Relaxed crystal structures

Ba2ReO3N (Cmcm), relaxed in r2SCAN:
{"group": "Cmcm", "cell": {"a": 13.633, "b": 5.637, "c": 5.601}, "sites": [["Ba", "8g", 0.3525, 0.2362, 0.25], ["Re", "4c", 0, 0.2211, 0.25], ["O", "8g", 0.1521, 0.2493, 0.25], ["O", "4b", 0, 0.5, 0], ["N", "4a", 0, 0, 0]]}

Ba2OsO3N (Immm), relaxed in r2SCAN:
{"group": "Immm", "cell": {"a": 3.824, "b": 4.067, "c": 13.661}, "sites": [["Ba", "4i", 0, 0, 0.3524], ["Os", "2a", 0, 0, 0], ["O", "2d", 0.5, 0, 0.5], ["O", "4i", 0, 0, 0.1537], ["N", "2b", 0, 0.5, 0.5]]}

Ba2ReCO3 (Immm), relaxed in r2SCAN:
{"group": "Immm", "cell": {"a": 3.989, "b": 4.027, "c": 13.684}, "sites": [["Ba", "4i", 0, 0, 0.3514], ["Re", "2a", 0, 0, 0], ["O", "2d", 0.5, 0, 0.5], ["O", "4i", 0, 0, 0.1522], ["C", "2b", 0, 0.5, 0.5]]}

Ba2WO3N (Immm), relaxed in r2SCAN:
{"group": "Immm", "cell": {"a": 4.008, "b": 4.031, "c": 13.555}, "sites": [["Ba", "4i", 0, 0, 0.3535], ["W", "2a", 0, 0, 0], ["O", "2d", 0.5, 0, 0.5], ["O", "4i", 0, 0, 0.1507], ["N", "2b", 0, 0.5, 0.5]]}

Ba2ReO3N (I4mm), relaxed in r2SCAN:
{"group": "I4mm", "cell": {"a": 4.047, "c": 13.513}, "sites": [["Ba", "2a", 0, 0, 0.353], ["Ba", "2a", 0, 0, 0.6461], ["Re", "2a", 0, 0, 0.0038], ["O", "4b", 0, 0.5, -0.0062], ["O", "2a", 0, 0, 0.8454], ["N", "2a", 0, 0, 0.1404]]}

Ba2RuO3N (Immm), relaxed in r2SCAN:
{"group": "Immm", "cell": {"a": 3.797, "b": 4.102, "c": 13.604}, "sites": [["Ba", "4i", 0, 0, 0.3532], ["Ru", "2a", 0, 0, 0], ["O", "2d", 0.5, 0, 0.5], ["O", "4i", 0, 0, 0.1539], ["N", "2b", 0, 0.5, 0.5]]}

Ba2IrHO3 (Immm), relaxed in r2SCAN:
{"group": "Immm", "cell": {"a": 3.767, "b": 4.075, "c": 13.557}, "sites": [["Ba", "4i", 0, 0, 0.3534], ["Ir", "2a", 0, 0, 0], ["O", "2d", 0.5, 0, 0.5], ["O", "4i", 0, 0, 0.1547], ["H", "2b", 0, 0.5, 0.5]]}

Ba2OsO3N (Cmcm), relaxed in r2SCAN:
{"group": "Cmcm", "cell": {"a": 13.572, "b": 5.608, "c": 5.61}, "sites": [["Ba", "8g", 0.3534, 0.2335, 0.25], ["Os", "4c", 0, 0.2162, 0.25], ["O", "8g", 0.1527, 0.2467, 0.25], ["O", "4b", 0, 0.5, 0], ["N", "4a", 0, 0, 0]]}

Ba2IrO3N (Immm), relaxed in r2SCAN:
{"group": "Immm", "cell": {"a": 3.779, "b": 4.185, "c": 13.564}, "sites": [["Ba", "4i", 0, 0, 0.3526], ["Ir", "2a", 0, 0, 0], ["O", "2d", 0.5, 0, 0.5], ["O", "4i", 0, 0, 0.155], ["N", "2b", 0, 0.5, 0.5]]}
